Relaxed point defects in CaLa2Te4 (P2/m)

Each is one defect in a periodic cell, named by the atoms that it adds and removes. Nearby atoms may have rearranged, and its site needn't be the most stable one. Unless it was free, the lattice is the bulk crystal's, which may come from another functional.

One Te vacancy (Ca8La16Te31, charge +2), relaxed in r2SCAN+rVV10:
55
Lattice="5.3297 -9.1948 7.3358 5.3297 9.1948 7.3358 -5.1044 0 14.517" pbc="T T T"
Te 3.926 -2.239 5.511
Te 3.926 2.236 5.51
Te 2.676 -4.468 9.048
Te -1.201 -2.256 8.996
Te -1.202 2.257 9
Te 2.727 0 9.128
Te 2.68 4.466 9.054
La 3.939 -6.658 10.776
La 3.939 6.656 10.781
La 0.07 -4.542 10.939
La 0.099 -0.001 10.938
La 0.072 4.541 10.941
La 4.055 -2.248 10.981
La 4.057 2.245 10.983
La 7.969 -0.002 11.063
Te -2.523 -0.004 12.725
Te 1.46 -6.894 12.789
Te 5.336 -4.65 12.758
Te 1.394 -2.289 12.829
Te 5.381 -0.005 12.843
Te 1.395 2.286 12.83
Te 5.34 4.644 12.759
Te 1.457 6.894 12.79
Te 9.26 -2.323 12.941
Te 9.257 2.318 12.941
Ca -5.097 -0.002 14.512
Ca 2.771 -4.589 14.599
Ca 2.843 -0.002 14.588
Ca 2.77 4.587 14.6
Te -3.752 -2.287 16.329
Te 0.292 -0.003 16.336
Te -3.753 2.285 16.329
Te 0.206 -4.589 16.419
Te 4.206 -2.316 16.377
Te 4.208 2.313 16.375
Te 0.201 4.586 16.416
Te 8.171 0 16.59
La -2.219 -0.002 17.975
La -2.426 -4.608 18.179
La 1.563 -2.321 18.243
La 1.562 2.318 18.239
La -2.429 4.604 18.18
La 1.478 -6.893 18.266
La 5.444 0 18.274
La 1.477 6.891 18.259
Te 2.832 -4.609 20.093
Te 2.84 0 20.06
Te 2.826 4.607 20.085
Ca 0.231 -4.537 21.824
Ca 0.232 4.535 21.825
Ca 0.241 -0.001 21.856
Ca 7.869 0 22.055
Te 1.609 -2.29 23.644
Te 1.61 2.289 23.644
Te 5.441 0.002 23.789

One Ca vacancy (Ca7La16Te32, charge -2), relaxed in r2SCAN+rVV10:
55
Lattice="5.3297 -9.1948 7.3358 5.3297 9.1948 7.3358 -5.1044 0 14.517" pbc="T T T"
Te 0.023 -0.001 5.422
Te 3.938 -2.274 5.551
Te 3.939 2.272 5.551
Ca 5.326 -4.626 7.331
Ca -2.551 -0.001 7.255
Ca 5.326 -0.001 7.334
Ca 5.325 4.626 7.332
Te -1.18 -2.314 9.026
Te -1.181 2.315 9.025
Te 2.72 -4.572 9.122
Te 2.764 -0.002 9.132
Te 2.721 4.571 9.124
La 4.051 -6.938 10.863
La 0.097 0 10.899
La 4.049 6.936 10.866
La 4.074 -2.306 10.956
La 4.07 2.303 10.958
La 8.04 -0.001 11.102
Te -2.44 0 12.692
Te 5.323 -4.625 12.764
Te 1.406 -2.301 12.805
Te 5.342 -0.002 12.802
Te 1.404 2.299 12.807
Te 5.321 4.622 12.766
Te 9.261 -2.333 12.892
Te 9.261 2.33 12.89
Ca 2.778 -4.603 14.592
Ca 2.777 -0.001 14.592
Ca 2.778 4.601 14.593
Te -3.713 -2.332 16.289
Te -3.71 2.331 16.287
Te 0.231 -4.622 16.414
Te 4.149 -2.299 16.378
Te 0.214 0.001 16.385
Te 4.15 2.299 16.377
Te 0.232 4.623 16.414
Te 7.989 -0.001 16.487
La -2.489 -0.002 18.075
La 1.48 -2.308 18.226
La 1.483 2.309 18.227
La -2.436 4.595 18.177
La 1.5 -6.934 18.317
La 5.44 -4.598 18.261
La 5.457 -0.001 18.287
La 5.44 4.596 18.26
La 1.501 6.933 18.318
Te 2.83 -4.573 20.06
Te 2.784 -0.001 20.051
Te 2.832 4.573 20.063
Te 6.733 -2.317 20.16
Te 6.734 2.315 20.159
Te 1.614 -2.276 23.629
Te 1.611 2.275 23.63
Te 5.533 -0.001 23.759
La 2.889 4.597 25.516

One La vacancy (Ca8La15Te32, charge -3), relaxed in r2SCAN+rVV10:
55
Lattice="5.3297 -9.1948 7.3358 5.3297 9.1948 7.3358 -5.1044 0 14.517" pbc="T T T"
Te -0.065 -0.002 5.516
Te 3.992 -2.363 5.586
Te 3.992 2.358 5.591
Ca 5.262 -0.004 7.251
Ca 5.328 4.594 7.332
Te -1.188 -2.3 9.049
Te -1.189 2.294 9.048
Te 2.734 -0.005 9.147
Te 2.737 -4.618 9.181
Te 2.736 4.615 9.18
La 4.07 -2.321 10.939
La 0.114 -0.002 10.924
La 4.069 2.315 10.936
La 4.142 -6.965 10.992
La 4.142 6.961 10.993
Te -2.508 -0.001 12.698
Te 5.355 -4.585 12.803
Te 1.417 -2.302 12.795
Te 5.352 -0.001 12.773
Te 1.417 2.297 12.795
Te 5.354 4.577 12.803
Te 9.265 -2.29 12.876
Te 9.265 2.286 12.875
Ca 2.779 -4.6 14.591
Ca -5.039 0 14.595
Ca 2.799 -0.001 14.614
Ca 2.778 4.595 14.592
Te 0.291 -0.001 16.328
Te 0.199 -4.618 16.372
Te 4.178 -2.312 16.372
Te 4.178 2.31 16.372
Te 0.201 4.615 16.376
Te 8.067 -0.001 16.473
La 1.485 -6.877 18.242
La -2.44 -4.474 18.179
La 1.41 -2.238 18.186
La 1.411 2.232 18.187
La -2.438 4.468 18.18
La 1.487 6.873 18.246
La 5.441 -4.589 18.259
La 5.442 -0.002 18.261
La 5.442 4.582 18.259
Te 2.817 -4.581 19.999
Te 2.815 -0.004 20.044
Te 2.819 4.573 20.004
Te 6.706 -2.316 20.145
Te 6.707 2.31 20.146
Ca 0.224 -4.597 21.848
Ca 8.087 -0.004 21.901
Te 1.56 -6.833 23.591
Te 1.619 -2.288 23.642
Te 1.62 2.283 23.64
Te 1.56 6.831 23.589
Te 5.534 -0.004 23.744
La 2.891 -0.002 25.517

One La vacancy (Ca8La15Te32, charge -2, atomic moments summing to 0.6 μB), relaxed in r2SCAN+rVV10:
55
Lattice="5.3297 -9.1948 7.3358 5.3297 9.1948 7.3358 -5.1044 0 14.517" pbc="T T T"
La 2.663 4.477 3.666
Te -0.041 -0.002 5.507
Te 3.989 -2.366 5.585
Te 3.989 2.359 5.589
Ca 5.255 -0.005 7.247
Te -1.183 -2.296 9.043
Te -1.188 2.292 9.046
Te 2.728 -0.005 9.141
Te 2.74 -4.617 9.171
Te 2.734 4.608 9.175
La 4.073 -2.315 10.943
La 0.113 -0.002 10.924
La 4.071 2.306 10.94
La 4.137 -6.946 10.992
La 4.14 6.942 10.985
Te -2.504 0 12.706
Te 5.356 -4.578 12.814
Te 1.416 -2.299 12.797
Te 5.355 -0.001 12.788
Te 1.411 2.291 12.803
Te 5.358 4.574 12.809
Te 9.267 -2.286 12.876
Te 9.265 2.282 12.876
Ca 2.779 -4.6 14.591
Ca -5.032 0 14.597
Ca 2.798 -0.003 14.617
Ca 2.778 4.596 14.591
Te 0.265 -0.003 16.336
Te 0.198 -4.622 16.364
Te 4.177 -2.314 16.377
Te 4.175 2.313 16.377
Te 0.197 4.618 16.37
Te 8.077 0.001 16.479
La 1.481 -6.884 18.238
La -2.436 -4.482 18.176
La 1.415 -2.253 18.188
La 1.413 2.247 18.194
La 1.485 6.881 18.242
La 5.44 -4.594 18.26
La 5.445 0.001 18.258
La 5.443 4.588 18.259
Te 2.812 -4.584 20.007
Te 2.809 -0.005 20.037
Te 2.819 4.58 20.007
Te 6.708 -2.317 20.14
Te 6.708 2.31 20.143
Ca 0.224 -4.599 21.848
Ca 0.224 4.595 21.848
Ca 8.088 -0.003 21.899
Te 1.564 -6.832 23.594
Te 1.619 -2.286 23.64
Te 1.619 2.28 23.637
Te 1.564 6.829 23.59
Te 5.533 -0.005 23.732
La 2.891 -0.002 25.516

One interstitial Te atom (Ca8La16Te33, charge -2), loosely relaxed in r2SCAN+rVV10:
57
Lattice="5.3297 -9.1948 7.3358 5.3297 9.1948 7.3358 -5.1044 0 14.517" pbc="T T T"
Te 3.835 -2.249 5.395
Te 0.127 -0.012 5.358
Te 3.859 2.295 5.423
Ca 5.048 -4.563 7.235
Ca 5.157 0.047 7.205
Ca 5.165 4.543 7.202
Ca -2.378 -0.008 7.311
Te 6.049 -6.901 8.972
Te -1.079 2.3 9.124
Te 2.607 -4.578 9.194
Te -1.05 -2.243 9.174
Te 2.705 0.011 9.186
Te 2.711 4.579 9.18
La 4.077 -2.336 10.925
La 4.1 2.297 10.947
La 4.072 6.927 10.926
La 3.929 -6.899 11.111
La 0.152 0.019 11.097
La 0.154 4.581 11.09
Te 5.452 -4.597 12.7
Te 9.165 -2.359 12.728
Te 5.462 -0.028 12.696
Te 9.168 2.292 12.729
Te 5.455 4.62 12.703
Te -2.51 0.092 12.83
Te 1.499 -2.336 12.867
Te 1.558 2.298 12.915
Te 1.491 6.93 12.868
Ca 3.011 -0.088 14.627
Ca 10.371 -0.045 14.574
Ca 2.999 4.685 14.627
Ca 2.944 -4.58 14.652
Te -1.111 2.286 15.875
Te 0.491 -0.548 16.297
Te 0.477 5.139 16.304
Te 0.306 -4.63 16.411
Te 4.229 2.299 16.384
Te 4.285 -2.35 16.511
Te 7.928 -0.022 16.536
La -2.374 0.122 17.727
La -2.382 4.467 17.727
La 1.324 2.3 17.869
La 1.534 -6.895 18.26
La 1.588 -2.374 18.409
La 5.398 0.025 18.41
La 5.403 4.576 18.398
La 1.586 6.964 18.41
Te 2.687 0.135 20.009
Te 2.697 4.456 20.004
Te 2.829 -4.693 20.168
Te 6.656 2.304 20.335
Te 1.504 -2.283 23.435
Te 1.501 6.872 23.434
Te 1.561 2.299 23.51
Te 5.649 0.03 23.738
La 2.917 -0.039 25.3
La 2.91 4.631 25.311

One interstitial Te atom (Ca8La16Te33, charge -1, atomic moments summing to 0.6 μB), loosely relaxed in r2SCAN+rVV10:
57
Lattice="5.3297 -9.1948 7.3358 5.3297 9.1948 7.3358 -5.1044 0 14.517" pbc="T T T"
Te 3.851 -2.247 5.404
Te 0.109 -0.013 5.384
Te 3.864 2.297 5.452
Ca 5.053 -4.531 7.218
Ca 5.185 0.04 7.23
Ca 5.181 4.557 7.226
Ca -2.398 -0.015 7.313
Te 6.09 -6.866 8.971
Te -1.081 2.303 9.107
Te 2.624 -4.593 9.193
Te -1.054 -2.257 9.153
Te 2.713 0.012 9.172
Te 2.711 4.581 9.173
La 4.078 -2.33 10.921
La 4.1 2.297 10.947
La 4.065 6.919 10.924
La 3.927 -6.894 11.12
La 0.084 -4.608 11.056
La 0.152 0.017 11.065
La 0.154 4.58 11.07
Te 5.468 -4.596 12.7
Te 9.181 -2.363 12.728
Te 5.47 -0.025 12.694
Te 9.189 2.297 12.726
Te 5.46 4.62 12.7
Te -2.527 0.077 12.779
Te 1.498 -2.318 12.868
Te 1.54 2.296 12.908
Te 1.483 6.921 12.867
Ca 2.95 -4.573 14.641
Ca 3.029 -0.062 14.604
Ca 10.394 -0.057 14.557
Ca 3.002 4.665 14.612
Te -1.335 2.141 15.82
Te 0.499 -0.402 16.316
Te 0.468 5.007 16.313
Te 0.311 -4.582 16.395
Te 4.217 2.303 16.406
Te 4.282 -2.335 16.495
Te 7.963 0.003 16.53
La -2.383 4.474 17.793
La -2.425 0.078 17.856
La 1.345 2.305 17.953
La 1.528 -6.894 18.222
La 1.589 -2.358 18.383
La 5.412 0.023 18.395
La 1.579 6.953 18.364
Te 2.709 0.132 20.019
Te 2.708 4.476 20.015
Te 2.811 -4.677 20.143
Te 6.668 2.306 20.33
Te 1.53 -2.302 23.454
Te 1.567 2.3 23.513
Te 1.522 6.894 23.454
Te 5.633 0.006 23.723
La 2.915 -0.035 25.31
La 2.91 4.624 25.315

One interstitial Ca atom (Ca9La16Te32, charge +2), relaxed in r2SCAN+rVV10:
57
Lattice="5.3297 -9.1948 7.3358 5.3297 9.1948 7.3358 -5.1044 0 14.517" pbc="T T T"
La 2.629 -0.032 3.778
Te 0.009 0.007 5.472
Te 3.973 -2.309 5.575
Te 3.96 2.296 5.583
Ca 5.296 -4.59 7.346
Te -1.179 2.299 9.002
Te 2.743 -4.606 9.134
Te 2.774 0.009 9.114
Te 2.771 4.588 9.114
La 0.152 -0.03 10.804
La 0.119 -4.599 10.907
La 4.119 2.299 10.924
La 3.992 -6.897 10.997
La 4.055 -2.301 10.959
La 7.991 -0.003 11.012
La 7.989 4.598 11.013
La 4.057 6.895 10.96
La 7.962 -4.57 11.112
Te -2.49 0.029 12.71
Te 5.341 -4.607 12.807
Te 1.375 -2.272 12.794
Te 5.365 0.004 12.787
Te 1.418 2.294 12.762
Te 5.365 4.59 12.787
Te 9.303 -2.294 12.907
Te 9.3 2.296 12.891
Ca -1.163 2.29 14.549
Ca 2.743 -4.586 14.571
Ca 2.813 -0.015 14.575
Ca 2.812 4.605 14.573
Ca 10.627 -0.014 14.68
Te -3.7 -2.272 16.306
Te 4.139 -2.293 16.348
Te -3.741 2.296 16.339
Te 4.139 6.887 16.343
Te 0.186 -4.56 16.396
Te 0.164 0.029 16.388
Te 4.141 2.297 16.362
Te 0.165 4.557 16.383
Te 8.073 0.006 16.47
La 1.464 -6.899 18.141
La 5.481 -4.572 18.145
La 1.504 -2.301 18.221
La 5.45 -0.001 18.243
La 1.503 6.893 18.213
La 1.543 2.296 18.292
Te 2.822 -0.04 20.043
Te 2.819 4.633 20.039
Te 2.84 -4.637 20.052
Te 6.704 -2.328 20.131
Te 6.681 2.298 20.161
Ca 0.264 -0.012 21.866
Ca 8.072 -0.011 21.906
Ca 0.262 4.608 21.865
Te 1.629 -2.327 23.642
Te 1.655 2.299 23.612
Te 5.514 -0.038 23.728

One interstitial La atom (Ca8La17Te32, charge +3), loosely relaxed in r2SCAN+rVV10:
57
Lattice="5.3297 -9.1948 7.3358 5.3297 9.1948 7.3358 -5.1044 0 14.517" pbc="T T T"
Te 1.305 -2.26 1.911
La 2.589 -4.593 3.888
La 2.58 0.072 3.895
Te -0.049 0.033 5.526
Te 3.976 -6.864 5.622
Te 3.965 -2.26 5.639
Te 3.977 2.346 5.62
Ca 5.269 -9.137 7.397
Ca 5.268 4.62 7.393
Te 2.779 -4.549 9.109
Te 2.776 0.034 9.11
Te 2.726 4.654 9.161
La 0.149 0.076 10.746
La 4.139 -2.259 10.905
La 4.032 -6.854 10.986
La 4.031 2.341 10.983
La 7.971 -4.558 11.068
La 7.972 0.047 11.068
La 3.921 6.94 11.06
Te 1.422 -2.263 12.722
Te -2.508 0.014 12.72
Te 5.339 -4.541 12.804
Te 5.337 0.026 12.802
Te 1.326 2.293 12.787
Te 9.302 -2.257 12.932
Te 5.286 4.648 12.856
Ca 2.796 -4.576 14.57
La -1.187 -2.26 14.576
Ca 2.793 0.055 14.565
Ca 2.667 4.619 14.576
Te 4.087 -6.847 16.349
Te 4.085 2.327 16.342
Te 4.1 6.941 16.33
Te 0.137 -4.531 16.427
Te 4.092 -2.257 16.367
Te 0.135 0.012 16.436
Te -3.696 2.292 16.366
Te 0.143 4.582 16.423
Te 8.055 0.032 16.493
La 5.473 4.6 18.072
La 1.414 6.938 18.123
La 1.477 -6.852 18.244
La 5.424 -4.558 18.233
La 5.424 0.045 18.233
La 1.48 2.344 18.239
La 1.546 -2.262 18.36
Te 2.815 -4.614 20.059
Te 2.809 0.103 20.053
Te 6.655 2.389 20.119
Te 2.824 4.667 20.051
Te 6.602 -2.258 20.184
Ca 0.296 -4.581 21.909
Ca 0.293 0.061 21.911
Ca 7.991 0.065 21.911
Te 1.686 -2.258 23.637
Te 1.632 2.39 23.697
Te 5.475 0.102 23.762

Te in place of one Ca atom (Ca7La16Te33, charge -2), relaxed in r2SCAN+rVV10:
56
Lattice="5.3297 -9.1948 7.3358 5.3297 9.1948 7.3358 -5.1044 0 14.517" pbc="T T T"
La 2.609 0.007 3.614
Te -0.018 0.029 5.437
Te 3.802 -6.597 5.629
Te 3.952 -2.231 5.55
Te 3.947 2.283 5.55
Ca 5.326 -4.512 7.362
Ca 5.324 4.601 7.367
Te 2.841 0.002 9.13
Te 2.715 -4.508 9.15
Te 2.723 4.541 9.173
La 4.017 -6.936 10.83
La 0.19 0 10.781
La 0.107 -4.576 10.938
La 0.093 4.58 10.938
La 4.029 6.927 10.912
La 4.131 -2.3 11.002
La 4.122 2.31 10.988
La 8.167 0.021 11.308
Te 5.326 -4.686 12.74
Te 1.424 -2.279 12.791
Te -2.12 0.221 12.809
Te 1.428 2.287 12.787
Te 5.336 4.643 12.778
Te 5.353 0.018 12.852
Te 8.78 -2.602 13.026
Ca 2.789 -4.613 14.58
Ca 2.766 0.007 14.6
Ca 2.791 4.602 14.575
Te 4.074 -6.885 16.402
Te 0.267 -4.65 16.432
Te -3.742 -2.299 16.369
Te 4.148 -2.312 16.372
Te 0.204 0.015 16.404
Te 4.151 2.319 16.382
Te 0.242 4.616 16.403
Te 4.118 6.896 16.373
Te 7.981 -0.028 16.479
La -2.467 4.5 18.035
La -2.435 -4.553 18.121
La 1.483 -2.3 18.223
La 1.493 2.307 18.238
La 5.445 -0.002 18.265
La 1.474 6.932 18.304
La 1.431 -6.966 18.423
Te 2.805 0.004 20.045
Te 2.813 -4.553 20.079
Te 6.714 2.318 20.14
Te 2.809 4.605 20.081
Te 6.704 -2.313 20.164
Te 0.481 8.574 20.643
Ca 0.283 0.015 21.859
Ca 8.063 0.017 21.933
Te 1.555 -6.926 23.558
Te 1.667 -2.213 23.679
Te 5.507 0.023 23.747
Te 1.658 2.252 23.675

Te in place of one Ca atom (Ca7La16Te33, charge +1, atomic moments summing to 0.6 μB), relaxed in r2SCAN+rVV10:
56
Lattice="5.3297 -9.1948 7.3358 5.3297 9.1948 7.3358 -5.1044 0 14.517" pbc="T T T"
Te 0.039 0.001 5.418
Te 3.937 2.295 5.539
Te 3.963 -2.288 5.561
Te -1.176 -2.284 9.038
Te -1.185 2.279 9.044
Te 2.753 -4.609 9.133
Te 2.707 -0.004 9.139
Te 2.75 4.601 9.13
La 0.124 0.001 10.926
La 4.063 -6.897 10.953
La 8 -4.573 11.035
La 4.045 -2.301 10.956
La 4.035 2.296 10.966
La 7.991 4.59 11.009
La 4.095 6.866 10.955
Te 5.38 -4.611 12.776
Te 1.382 -2.303 12.813
Te -2.604 -0.005 12.795
Te 5.362 -0.007 12.776
Te 1.366 2.295 12.823
Te 9.202 2.364 12.842
Te 5.35 4.583 12.798
Te 9.301 -2.22 12.986
Te -5.066 0.033 14.545
Ca 2.773 -4.61 14.588
Ca 2.778 -0.002 14.583
Ca 2.763 4.602 14.584
Ca 2.781 9.192 14.579
Te -3.73 2.219 16.171
Te -3.637 -2.396 16.322
Te 4.186 -2.3 16.34
Te 0.187 -4.586 16.375
Te 0.193 -0.002 16.394
Te 8.158 -0.004 16.363
Te 4.17 2.295 16.352
Te 0.144 4.596 16.398
La 1.462 -6.872 18.198
La 5.439 -4.601 18.247
La 1.521 -2.311 18.203
La -2.421 -0.045 18.186
La 5.429 -0.007 18.24
La 1.512 2.297 18.211
La 5.44 4.595 18.246
La 1.492 6.886 18.2
Te 2.806 -4.61 20.039
Te 2.844 -0.005 20.028
Te 2.806 4.605 20.029
Te 6.742 -2.289 20.115
Te 6.736 2.281 20.118
Ca 0.209 -4.569 21.818
Ca 0.227 -0.004 21.849
Ca 0.248 4.565 21.864
Te 1.62 -2.317 23.633
Te 1.592 2.288 23.611
Te 5.518 -0.008 23.732
La 2.87 0.034 25.49

Te in place of one Ca atom (Ca7La16Te33, charge -1, atomic moments summing to 0.6 μB), loosely relaxed in r2SCAN+rVV10:
56
Lattice="5.3297 -9.1948 7.3358 5.3297 9.1948 7.3358 -5.1044 0 14.517" pbc="T T T"
La 2.613 0.001 3.596
Te 0.002 0.012 5.429
Te 3.943 -2.256 5.549
Te 3.941 2.272 5.548
Te 3.798 -6.683 5.628
Ca 5.331 -4.531 7.367
Ca 5.332 4.534 7.391
Te 2.718 -4.528 9.148
Te 2.832 0.003 9.125
Te 2.728 4.527 9.177
La 0.21 -0.003 10.777
La 4.023 -6.939 10.852
La 0.104 -4.58 10.94
La 4.03 6.927 10.899
La 4.112 -2.307 10.995
La 4.114 2.303 11.009
La 8.101 0.004 11.185
Te 5.344 -4.663 12.753
Te 1.409 -2.273 12.796
Te 5.375 -0.004 12.844
Te 1.402 2.276 12.796
Te 5.353 4.64 12.788
Te -2.15 0.187 12.868
Te 8.9 -2.555 13.053
Ca 2.785 -4.606 14.583
Ca 2.776 0.001 14.603
Ca 2.782 4.605 14.585
Te 4.09 -6.891 16.399
Te 0.237 -4.636 16.424
Te 4.153 -2.313 16.372
Te 0.21 0.012 16.406
Te 4.152 2.318 16.38
Te 0.238 4.652 16.43
Te 4.089 6.902 16.403
Te 7.999 -0.02 16.477
La -2.446 -4.539 18.133
La -2.466 4.5 18.071
La 1.492 -2.301 18.225
La 1.496 2.313 18.238
La 1.439 -6.936 18.34
La 5.427 -4.604 18.274
La 5.454 -0.002 18.265
La 1.452 6.954 18.331
Te 2.807 0.005 20.047
Te 2.802 -4.589 20.066
Te 6.718 2.321 20.149
Te 2.796 4.628 20.079
Te 6.713 -2.317 20.162
Te 0.429 8.82 20.69
Ca 0.274 0.004 21.849
Ca 8.085 0.01 21.916
Te 1.571 -6.909 23.576
Te 1.593 6.87 23.637
Te 1.659 -2.24 23.666
Te 5.517 0.008 23.736
Te 1.652 2.245 23.675

Te in place of one La atom (Ca8La15Te33, charge -1), relaxed in r2SCAN+rVV10:
56
Lattice="5.3297 -9.1948 7.3358 5.3297 9.1948 7.3358 -5.1044 0 14.517" pbc="T T T"
La 2.626 -4.429 3.71
La 2.664 4.493 3.669
Te 2.052 -1.111 4.09
Te 0.03 0.145 5.589
Te 3.954 2.295 5.553
Te 4.178 -2.317 5.768
Ca 5.249 4.503 7.265
Te -1.196 2.277 8.98
Te 2.714 -4.568 9.125
Te -1.196 -2.304 9.05
Te 2.745 0.032 9.129
Te 2.756 4.627 9.18
La 4.09 -6.842 10.862
La 4.062 -2.285 10.931
La 0.106 0.004 10.913
La 7.968 0.002 11.019
La 4.051 2.303 10.971
La 4.146 6.876 10.979
Te -2.521 0.063 12.665
Te 1.452 -6.921 12.806
Te 5.33 -4.584 12.773
Te 1.396 -2.298 12.788
Te 5.347 0.001 12.794
Te 1.384 2.301 12.801
Te 5.347 4.56 12.845
Te 1.431 6.883 12.775
Te 9.247 -2.283 12.891
Te 9.24 2.361 12.854
Ca 2.761 -4.584 14.578
Ca 2.769 0.001 14.609
Ca 2.749 4.585 14.614
Te 4.22 -2.312 16.344
Te -3.717 2.288 16.298
Te 0.153 -4.544 16.4
Te 0.25 -0.025 16.352
Te 4.178 2.313 16.372
Te 0.188 4.64 16.384
Te 8.125 -0.034 16.502
La 1.468 -6.848 18.195
La 5.433 -4.607 18.245
La 1.516 -2.209 18.153
La 5.461 0.008 18.237
La 1.409 2.235 18.167
La 5.415 4.58 18.282
La 1.479 6.888 18.274
Te 2.819 -4.573 19.998
Te 2.863 0.034 20.037
Te 2.796 4.571 20.035
Ca 0.228 -9.089 21.82
Ca 0.308 -4.694 21.919
Ca 0.289 0.135 21.857
Ca 7.98 -0.064 21.983
Te 1.591 6.889 23.298
Te 1.621 -2.279 23.63
Te 1.64 2.378 23.695
Te 5.487 -0.003 23.755

Te in place of one La atom (Ca8La15Te33, charge -3), loosely relaxed in r2SCAN+rVV10:
56
Lattice="5.3297 -9.1948 7.3358 5.3297 9.1948 7.3358 -5.1044 0 14.517" pbc="T T T"
La 2.634 -4.257 3.682
Te 1.357 -0.691 3.742
Te 3.913 -6.817 5.547
Te 3.947 2.266 5.488
Te -0.006 0.225 6.031
Ca 5.235 4.443 7.242
Te 2.811 -4.709 9.235
Te 2.779 0.002 9.176
Te 2.755 4.589 9.161
La 4.084 -2.346 10.94
La 0.12 -0.01 10.896
La 4.328 -7.076 10.998
La 4.087 2.317 10.965
La 4.123 6.926 10.957
La 7.98 0.051 11.067
Te -2.485 0.046 12.686
Te 1.477 -6.921 12.767
Te 5.383 -4.595 12.806
Te 1.41 -2.32 12.775
Te 5.334 -0.012 12.801
Te 1.406 2.293 12.788
Te 5.354 4.598 12.828
Te 9.251 -2.278 12.896
Ca 2.774 -4.61 14.579
Ca 2.772 -0.02 14.604
Ca -5 0.051 14.616
Ca 2.77 4.594 14.592
Te 4.209 -2.318 16.349
Te 0.271 -0.04 16.325
Te 4.186 2.296 16.336
Te 4.089 -6.897 16.403
Te 0.197 -4.581 16.397
Te 0.222 4.657 16.378
Te 4.115 6.868 16.416
Te 8.088 0.01 16.466
La 1.407 2.219 18.137
La 5.443 -4.602 18.239
La 1.477 -2.225 18.198
La 5.469 0.006 18.229
La -2.419 4.532 18.165
La 5.466 4.543 18.247
La 1.454 -6.842 18.268
La 1.498 6.872 18.32
Te 2.857 -4.567 20.001
Te 2.863 0.037 20.031
Te 2.828 4.496 19.974
Te 6.719 -2.314 20.128
Te -0.967 -2.322 20.189
Ca 0.237 0.057 21.808
Ca 0.255 -4.558 21.866
Ca 7.922 -0.049 21.97
Te 1.655 6.658 23.157
Te 1.673 -6.71 23.489
Te 1.642 -2.231 23.665
Te 1.64 2.347 23.686
Te 5.494 -0.007 23.813

Te in place of one La atom (Ca8La15Te33, charge -2, atomic moments summing to 0.6 μB), loosely relaxed in r2SCAN+rVV10:
56
Lattice="5.3297 -9.1948 7.3358 5.3297 9.1948 7.3358 -5.1044 0 14.517" pbc="T T T"
La 2.646 -4.378 3.693
Te 2.02 -1.211 3.73
La 2.66 4.491 3.675
Te 3.929 2.243 5.521
Te -0.047 0.115 5.672
Te 4.16 -2.375 5.82
Ca 5.205 4.427 7.246
Te -1.207 -2.295 9.065
Te 2.748 0.033 9.149
Te 2.729 -4.61 9.185
Te 2.77 4.645 9.194
La 4.063 -2.294 10.935
La 0.11 0.019 10.906
La 4.121 -6.896 10.975
La 7.972 0.019 11.031
La 4.067 2.321 10.972
La 4.224 6.945 10.979
Te -2.519 0.067 12.661
Te 5.345 -4.558 12.81
Te 1.395 -2.286 12.788
Te 5.347 0.003 12.799
Te 1.395 2.31 12.802
Te 5.358 4.57 12.837
Te 1.452 6.898 12.771
Te 9.248 -2.287 12.893
Te 9.249 2.367 12.861
Ca 2.76 -4.569 14.591
Ca 2.778 0.004 14.61
Ca 2.761 4.603 14.602
Te 0.278 -0.032 16.348
Te -3.728 2.301 16.316
Te 4.132 -6.88 16.353
Te 0.176 -4.533 16.396
Te 4.189 -2.297 16.373
Te 4.177 2.317 16.372
Te 0.19 4.637 16.382
Te 8.125 -0.004 16.5
La 1.474 -6.83 18.208
La 1.477 -2.215 18.225
La 5.466 0.012 18.244
La 1.405 2.228 18.163
La 5.446 -4.58 18.253
La 5.418 4.588 18.278
La 1.471 6.891 18.268
Te 2.841 -4.582 20.021
Te 2.863 0.044 20.05
Te 2.773 4.561 20.017
Te 6.724 2.308 20.158
Ca 0.224 -9.063 21.827
Ca 0.256 0.076 21.843
Ca 0.307 -4.681 21.931
Ca 7.999 -0.025 21.961
Te 1.609 6.81 23.11
Te 1.64 -2.28 23.668
Te 1.634 2.353 23.68
Te 5.491 0.015 23.769

Ca in place of one Te atom (Ca9La16Te31, charge +2), loosely relaxed in r2SCAN+rVV10:
56
Lattice="5.3297 -9.1948 7.3358 5.3297 9.1948 7.3358 -5.1044 0 14.517" pbc="T T T"
La 2.576 -0.007 3.789
Te -0.035 0.011 5.491
Te 3.938 -2.296 5.607
Te 3.92 2.296 5.613
Ca 5.271 -4.593 7.398
Ca 5.335 -0.006 7.384
Ca 5.338 4.594 7.384
Te 2.728 0.004 9.146
Te 2.731 4.582 9.147
Te 2.714 -4.612 9.16
La 0.103 -0.033 10.841
La 4.044 -6.898 10.958
La 4.013 -2.304 10.989
La 4.044 2.294 10.976
La 4.01 6.893 10.987
La 7.902 -4.6 11.127
La 7.947 -0.002 11.055
La 7.945 4.589 11.056
Te 5.292 -4.616 12.828
Te 1.324 -2.287 12.815
Te -2.538 0.03 12.771
Te 5.317 0.001 12.82
Te 1.305 2.288 12.838
Te 5.314 4.589 12.818
Te 9.267 -2.313 12.941
Te 9.271 2.296 12.948
Ca 2.688 -4.596 14.599
Ca 2.75 -0.024 14.601
Ca 2.748 4.607 14.601
Ca 10.6 -0.01 14.735
Ca -1.327 2.295 14.675
Te -3.732 -2.274 16.346
Te 4.1 -6.901 16.37
Te 0.141 -4.569 16.441
Te 4.096 -2.306 16.373
Te 0.109 0.024 16.414
Te 4.085 2.292 16.381
Te 0.107 4.559 16.415
Te 4.091 6.886 16.367
Te 8.043 0.011 16.494
La 1.424 -6.901 18.187
La 5.436 -4.579 18.177
La 1.461 -2.297 18.251
La 5.404 -0.002 18.256
La 1.49 2.293 18.318
La 5.403 4.588 18.252
La 1.464 6.887 18.253
Te 2.792 -4.639 20.108
Te 2.785 -0.032 20.066
Te 6.712 2.291 20.125
Te 2.788 4.619 20.067
Te 6.653 -2.323 20.153
Ca 8.02 -0.013 21.934
Te 1.597 -2.33 23.681
Te 1.603 2.293 23.666
Te 5.474 -0.037 23.777
